Relaxed crystal structures

Pd2Te3 (R-3m), relaxed in r2SCAN:
{"group": "R-3m", "cell": {"a": 4.053, "c": 50.973}, "sites": [["Pd", "6c", 0, 0, 0.0516], ["Pd", "6c", 0, 0, 0.1531], ["Te", "6c", 0, 0, 0.2547], ["Te", "6c", 0, 0, 0.3583], ["Te", "6c", 0, 0, 0.4628]]}

PdTe4 (Pmna), relaxed in r2SCAN:
{"group": "Pmna", "cell": {"a": 7.39, "b": 7.199, "c": 5.467}, "sites": [["Pd", "2a", 0, 0, 0], ["Te", "4g", 0.25, 0.2003, 0.25], ["Te", "4h", 0, 0.2857, 0.6765]]}

Te (P3121), relaxed in r2SCAN:
{"group": "P3_121", "cell": {"a": 4.622, "c": 5.906}, "sites": [["Te", "3a", 0.2534, 0, "1/3"]]}
